Relaxed surfaces of La4Nd2O9 (C2/m)

Miller indices refer to the conventional cell with roughly a = 20.3 Å, b = 3.9 Å, c = 6.1 Å, beta = 90.2°. A slab's termination, or an adsorbate's site, needn't be the most stable one. Unless it was free, the lattice is the bulk crystal's, which may come from another functional.

A (31-1) slab (16 La, 8 Nd and 36 O atoms), relaxed in r2SCAN:
60
Lattice="7.2404 0 0 -3.1651 11.2876 0 0 0 26.3881" pbc="T T F"
O 2.912 0.787 7.929
O 1.859 4.568 7.893
O 0.857 8.374 7.87
La 1.287 2.343 8.512
La 0.324 6.219 8.465
Nd -0.715 9.905 8.573
O 6.038 3.59 8.937
O -2.128 7.649 8.907
O 7.085 0.052 8.983
La 3.854 5.071 9.036
La 2.864 8.956 9.038
Nd 4.879 1.364 9.124
O 3.263 2.946 9.715
O 2.307 6.729 9.674
O 1.198 10.456 9.736
O -0.201 6.025 10.742
O 0.839 2.247 10.822
O -1.272 9.828 10.815
Nd 0.271 0.074 11.442
La -0.813 3.819 11.414
La -1.852 7.619 11.399
O 3.07 9.003 11.543
O 5.091 1.45 11.575
O 4.088 5.147 11.556
Nd 2.816 2.81 11.955
La 1.808 6.584 11.952
La 0.76 10.381 12.005
O 2.296 0.666 12.683
O 1.304 4.414 12.701
O 0.234 8.173 12.689
O 5.855 3.65 13.705
O 4.751 7.43 13.699
O 3.681 11.19 13.687
Nd 5.334 1.506 14.433
La 4.225 5.222 14.383
La 3.177 9.02 14.437
O 3.059 2.866 14.813
O 1.915 6.601 14.845
O 0.898 10.456 14.832
Nd 0.639 4.242 14.946
La 1.723 0.497 14.974
La -0.403 7.985 14.989
O 0.071 2.069 15.566
O -0.983 5.776 15.573
O -2.054 9.578 15.646
O 4.887 1.37 16.673
O 3.787 5.148 16.652
O 2.678 8.875 16.714
Nd 3.271 2.952 17.265
O 1.066 4.264 17.405
La 2.121 6.648 17.35
La 1.131 10.533 17.352
O 2.113 0.726 17.451
O -0.128 7.954 17.481
Nd -1.54 5.698 17.815
La -0.378 1.972 17.876
La -2.579 9.384 17.923
O 5.238 3.529 18.459
O 4.128 7.229 18.518
O 3.126 11.035 18.495

A (001) slab (8 La, 4 Nd and 18 O atoms), relaxed in r2SCAN:
30
Lattice="3.9088 0 0 1.9544 10.1514 0 0 0 26.0759" pbc="T T F"
O 1.954 1.091 7.844
O 1.954 7.938 7.821
O 3.909 4.532 7.943
La 3.909 2.21 8.494
La 1.954 5.702 8.475
Nd 3.909 9.022 8.481
O 3.909 6.88 9.95
O 3.909 0.004 10.003
O 1.954 3.274 10.05
Nd 1.954 1.133 11.522
La 3.909 4.468 11.487
La 1.954 7.934 11.472
O 1.954 5.637 12.118
O 3.909 2.232 12.161
O 3.909 9.045 12.163
O 1.954 1.106 13.913
O 1.954 7.919 13.915
O 3.909 4.515 13.958
La 3.909 2.217 14.604
La 1.954 5.684 14.589
Nd 3.909 9.018 14.553
O 3.909 6.877 16.026
O 1.954 3.271 16.126
O 1.954 10.147 16.073
Nd 1.954 1.129 17.595
La 3.909 4.449 17.6
La 1.954 7.941 17.582
O 1.954 5.619 18.133
O 3.909 9.06 18.231
O 3.909 2.213 18.255

A (401) slab (12 La, 6 Nd and 27 O atoms), relaxed in r2SCAN with the first 15 atoms held:
45
Lattice="3.9088 0 0 1.9544 15.8627 0 0 0 26.735" pbc="T T F"
O 1.954 10.64 11.72
Nd 3.909 5.652 11.931
O 1.954 7.553 12.048
Nd 3.909 9.455 12.165
O 1.954 4.467 12.376
O 1.954 1.629 12.982
La 1.954 12.529 13.301
O 3.909 14.384 13.43
La 3.909 0.397 13.472
O 3.909 11.278 13.707
O 3.909 8.512 14.289
La 1.954 3.53 14.525
O 3.909 5.406 14.567
La 1.954 7.26 14.696
O 3.909 2.298 15.015
O 1.954 6.022 7.875
Nd 3.909 1.097 8.23
O 1.954 2.834 8.292
Nd 3.909 4.849 8.297
O 3.909 15.749 8.308
O 3.909 12.625 9.134
La 1.954 7.806 9.427
O 3.909 9.48 9.646
La 1.954 11.511 9.573
O 3.909 6.57 9.845
O 3.909 3.867 10.379
La 3.909 14.586 10.369
O 3.909 0.784 10.47
La 1.954 2.629 10.811
O 1.954 13.472 11.071
O 1.954 15.345 15.64
Nd 3.909 10.295 15.818
O 1.954 12.188 16.062
Nd 3.909 14.25 16.22
O 1.954 9.126 16.289
O 1.954 6.368 16.843
O 1.954 3.47 17.14
La 3.909 1.405 17.17
La 3.909 5.129 17.317
O 1.954 0.29 17.542
O 3.909 13.087 18.238
O 3.909 10.144 18.336
La 1.954 8.141 18.409
La 1.954 11.88 18.376
O 3.909 6.91 18.832

A (11-1) slab (16 La, 8 Nd and 36 O atoms), relaxed in r2SCAN with the first 24 atoms held:
60
Lattice="7.2404 0 0 -1.0549 10.2839 0 0 0 28.8623" pbc="T T F"
O 0.772 1.545 12.163
Nd -0.817 9.567 12.182
O 2.274 6.175 12.388
La 2.838 8.49 12.38
O 5.13 0.526 12.807
La 6.367 2.846 13.235
O -0.309 5.162 13.226
Nd 2.782 1.77 13.432
O 1.193 9.792 13.452
O 4.043 4.053 13.881
La 5.344 6.52 14.327
O 5.895 8.798 14.316
O 1.2 3.065 14.547
La 1.752 5.343 14.536
O 3.052 7.81 14.981
O 5.902 2.071 15.411
Nd 4.313 10.093 15.43
O 0.164 6.701 15.636
La 0.728 9.017 15.627
O 3.02 1.053 16.055
La 4.257 3.373 16.483
O 4.821 5.688 16.474
O 0.138 0.034 16.7
Nd 0.672 2.296 16.68
O 2.892 7.994 7.774
La 2.118 5.938 7.928
O 0.194 7.051 8.665
O 2.938 1.156 8.944
Nd 1.321 9.193 9.039
O 4.098 5.859 9.07
La 4.931 7.995 9.106
O 7.188 0.016 9.724
O 1.696 4.636 9.813
La 1.195 2.275 10.027
O 3.33 9.283 10.236
Nd 4.848 1.275 10.293
O 6.044 3.337 10.765
La 3.856 4.823 11.14
La 0.194 6.023 11.05
O 0.826 8.312 11.123
O 3.224 2.572 11.32
O 5.206 7.277 11.562
O 1.889 4.586 17.3
O 3.872 9.291 17.543
O 6.269 3.551 17.74
La 3.24 7.04 17.722
La -0.34 5.84 17.812
O 1.051 8.526 18.098
Nd 3.303 0.304 18.569
O 3.766 2.58 18.626
La 5.9 9.588 18.835
O 5.399 7.227 19.049
O 0.962 1.563 19.138
Nd 5.775 2.67 19.823
La 2.164 3.868 19.756
O 2.997 6.004 19.793
O 5.212 0.423 19.918
O -0.339 4.812 20.198
La 4.977 5.925 20.934
O 4.203 3.869 21.088

A (401) slab (12 La, 6 Nd and 27 O atoms), relaxed in r2SCAN:
45
Lattice="3.9088 0 0 1.9544 15.8627 0 0 0 26.7592" pbc="T T F"
O 1.954 10.467 7.887
La 3.909 5.487 8.198
O 1.954 4.27 8.32
O 1.954 7.231 8.343
La 3.909 9.248 8.289
O 1.954 1.16 9.172
Nd 1.954 12.2 9.447
Nd 3.909 0.096 9.635
O 3.909 13.903 9.645
O 3.909 10.98 9.852
La 1.954 3.141 10.405
O 3.909 5.128 10.486
O 3.909 8.266 10.458
La 1.954 7.006 10.891
O 3.909 2.003 11.101
O 1.954 15.132 11.76
O 1.954 11.967 11.862
La 3.909 10.114 11.98
La 3.909 13.847 12.139
O 1.954 8.9 12.528
O 1.954 5.882 12.963
Nd 3.909 1.098 13.248
O 1.954 2.87 13.38
Nd 3.909 4.642 13.511
O 3.909 15.721 13.796
O 3.909 12.703 14.231
La 1.954 7.756 14.62
La 1.954 11.489 14.779
O 3.909 9.636 14.898
O 3.909 6.471 14.999
O 3.909 3.737 15.658
La 3.909 14.597 15.869
O 3.909 0.612 16.274
O 1.954 13.337 16.301
La 1.954 2.6 16.354
O 1.954 10.623 16.907
Nd 3.909 5.644 17.124
O 1.954 7.7 17.114
Nd 3.909 9.403 17.312
O 1.954 4.58 17.587
O 1.954 1.47 18.44
O 3.909 14.372 18.416
La 1.954 12.354 18.47
La 3.909 0.253 18.562
O 3.909 11.136 18.873

A (100) slab (16 La, 8 Nd and 36 O atoms), relaxed in r2SCAN with the first 38 atoms held:
60
Lattice="3.9088 0 0 0 12.1892 0 0 0 35.9428" pbc="T T F"
O 0 2.171 12.238
O 0 8.265 12.238
Nd 0 4.559 12.257
Nd 0 10.654 12.257
La 1.954 1.47 13.351
O 1.954 3.933 13.357
La 1.954 7.564 13.351
O 1.954 10.027 13.357
O 0 6.056 14.439
O 0 12.151 14.439
O 1.954 2.14 15.638
La 1.954 4.588 15.607
O 1.954 8.235 15.638
La 1.954 10.683 15.607
La 0 1.507 16.803
O 0 3.955 16.772
La 0 7.602 16.803
O 0 10.05 16.772
O 1.954 0.039 17.971
O 1.954 6.133 17.971
O 0 2.162 19.054
La 0 4.626 19.059
O 0 8.257 19.054
La 0 10.72 19.059
Nd 1.954 1.536 20.154
O 1.954 3.924 20.172
Nd 1.954 7.631 20.154
O 1.954 10.019 20.172
O 0 0 21.281
O 0 6.095 21.281
O 1.954 2.171 22.389
Nd 1.954 4.559 22.408
O 1.954 8.266 22.389
Nd 1.954 10.654 22.408
La 0 1.47 23.503
O 0 3.933 23.508
La 0 7.564 23.503
O 0 10.028 23.508
O 0 12.126 8.473
O 1.954 7.215 8.775
O 1.954 2.524 9.004
La 1.954 4.833 8.956
La 1.954 10.992 8.993
Nd 0 1.735 9.868
O 0 4.358 9.917
O 0 9.807 9.973
Nd 0 7.574 10.05
O 1.954 12.088 11.1
O 1.954 6.031 11.31
O 1.954 12.18 24.373
O 1.954 6.18 24.718
La 0 10.772 25.7
O 0 8.491 25.817
La 0 4.391 25.934
O 0 1.609 25.961
O 1.954 3.567 26.843
La 1.954 7.348 26.808
La 1.954 1.283 27.001
O 1.954 11.142 27.063
O 0 6.199 27.35

A (100) slab (16 La, 8 Nd and 36 O atoms), relaxed in r2SCAN:
60
Lattice="7.2404 0 0 3.02 6.5805 0 0 0 35.9428" pbc="T T F"
O 9.963 6.39 8.331
O 8.069 2.911 9.01
O 6.012 6.12 9.01
Nd 4.988 0.628 9.129
Nd 2.652 4.271 9.129
O 4.139 2.654 9.724
La 1.225 0.786 9.856
La 6.328 4.059 10.08
O 8.3 5.323 10.337
O 6.226 1.426 11.234
O 3.892 5.064 11.234
O 2 1.282 12.116
La 3.982 2.554 12.318
O 6.758 4.334 12.394
La 9.021 5.786 12.438
La 7.547 2.416 13.443
La 5.343 5.852 13.443
O 4.355 0.544 13.497
O 2.311 3.731 13.497
O 0.085 0.054 14.564
O 5.104 3.273 14.725
O 8.012 2.795 15.732
O 5.882 6.116 15.732
La 4.935 0.894 15.77
La 2.871 4.112 15.77
Nd 6.44 4.13 16.796
O 8.459 5.425 16.83
Nd 1.288 0.826 16.864
O 3.282 2.105 16.914
O 6.189 1.639 17.971
O 4.071 4.942 17.971
O 6.978 4.475 19.029
O 1.802 1.156 19.113
Nd 3.821 2.451 19.147
Nd 8.973 5.755 19.078
O 4.379 0.464 20.211
La 7.39 2.468 20.173
O 2.248 3.786 20.211
La 5.326 5.687 20.173
O 5.157 3.307 21.218
O 10.176 6.526 21.379
O 7.95 2.85 22.446
O 5.906 6.036 22.446
La 4.917 0.729 22.499
La 2.713 4.165 22.499
La 1.24 0.795 23.505
O 3.503 2.246 23.549
La 6.279 4.027 23.625
O 8.261 5.298 23.827
O 6.368 1.517 24.709
O 4.035 5.155 24.709
O 1.961 1.258 25.606
La 3.933 2.522 25.863
La 9.036 5.795 26.087
O 6.122 3.926 26.219
Nd 7.609 2.31 26.813
Nd 5.273 5.952 26.813
O 4.249 0.461 26.933
O 2.191 3.67 26.933
O 0.297 0.191 27.612

A (31-1) slab (24 La, 12 Nd and 54 O atoms), relaxed in r2SCAN with the first 30 atoms held:
90
Lattice="7.2404 0 0 -3.1651 11.2876 0 0 0 32.3062" pbc="T T F"
O 4.821 7.437 13.741
O 3.785 11.233 13.738
O 5.902 3.667 13.763
Nd 5.368 1.507 14.433
La 4.257 5.222 14.416
La 3.233 9.055 14.404
O 3.02 2.877 14.674
O 1.933 6.564 14.687
O 0.942 10.478 14.66
La 1.783 0.532 14.932
Nd 0.672 4.248 14.915
La -0.359 7.987 14.943
O 0.138 2.087 15.584
O -0.91 5.809 15.609
O -1.946 9.605 15.606
O 4.84 1.385 16.697
O 3.792 5.106 16.722
O 2.711 8.876 16.7
Nd 3.258 2.945 17.392
La 2.147 6.661 17.375
La 1.123 10.494 17.363
O 1.997 0.629 17.619
O 0.91 4.316 17.633
O -0.178 8.002 17.646
La -0.327 1.971 17.891
Nd -1.438 5.686 17.874
La -2.469 9.426 17.902
O 5.268 3.526 18.543
O 4.22 7.247 18.568
O 3.184 11.043 18.565
O 2.921 0.792 7.939
O 1.872 4.573 7.904
O 0.867 8.373 7.875
La 1.29 2.345 8.523
La 0.325 6.219 8.475
Nd -0.71 9.906 8.572
O 6.036 3.59 8.936
O -2.135 7.645 8.901
O 7.083 0.056 8.979
La 3.851 5.071 9.045
La 2.863 8.954 9.039
Nd 4.88 1.366 9.131
O 3.275 2.951 9.733
O 2.314 6.735 9.693
O 1.208 10.455 9.735
O -0.227 6.017 10.734
O 0.823 2.25 10.814
O -1.291 9.819 10.798
Nd 0.264 0.078 11.442
La -0.832 3.811 11.422
La -1.867 7.613 11.4
O 5.112 1.445 11.625
O 4.072 5.142 11.627
O 3.077 9.021 11.618
Nd 2.795 2.818 11.982
La 1.789 6.566 11.979
La 0.742 10.376 12.01
O 2.274 0.661 12.645
O 1.232 4.396 12.666
O 0.196 8.16 12.662
O 2.697 2.798 19.64
O 0.569 10.321 19.644
O 1.655 6.532 19.662
La 2.141 0.627 20.327
Nd 1.135 4.375 20.324
La 0.023 8.105 20.296
O -0.142 2.051 20.68
O -1.182 5.749 20.681
O -2.312 9.46 20.688
La 4.762 3.382 20.884
Nd 3.666 7.116 20.865
La 2.632 10.868 20.906
O 3.107 4.943 21.493
O 2.056 8.662 21.508
O 4.157 1.176 21.572
O 1.616 0.458 22.613
O 0.655 4.242 22.574
O -0.444 8.026 22.572
Nd -0.951 5.827 23.175
La 0.079 2.122 23.262
O 4.087 7.137 23.327
La -2.098 9.527 23.267
O 5.135 3.603 23.37
O 2.9 10.836 23.405
Nd 1.475 8.574 23.734
La 3.604 0.975 23.831
La 2.64 4.848 23.783
O 2.058 2.62 24.402
O 1.009 6.401 24.368
O -0.102 10.108 24.432
